Relaxed crystal structures

CrGe2 (P6222), relaxed in r2SCAN:
{"group": "P6_222", "cell": {"a": 4.853, "c": 6.79}, "sites": [["Cr", "3d", 0.5, 0, 0.5], ["Ge", "6j", 0.1664, 0.3328, 0.5]]}

CrCo2 (P63/mmc), relaxed in r2SCAN:
{"group": "P6_3/mmc", "cell": {"a": 2.488, "c": 12.108}, "sites": [["Cr", "2c", "1/3", "2/3", 0.25], ["Co", "4f", "1/3", "2/3", 0.5825]]}

CrCo2 (P63/mmc), relaxed in revTPSS:
{"group": "P6_3/mmc", "cell": {"a": 2.462, "c": 11.835}, "sites": [["Cr", "2c", "1/3", "2/3", 0.25], ["Co", "4f", "1/3", "2/3", 0.5843]]}

CrNi2 (C2/m), relaxed in r2SCAN:
{"group": "C2/m", "cell": {"a": 4.132, "b": 2.716, "c": 6.093, "beta": 95.61}, "sites": [["Cr", "2a", 0, 0, 0], ["Ni", "4i", 0.3383, 0, 0.6637]]}
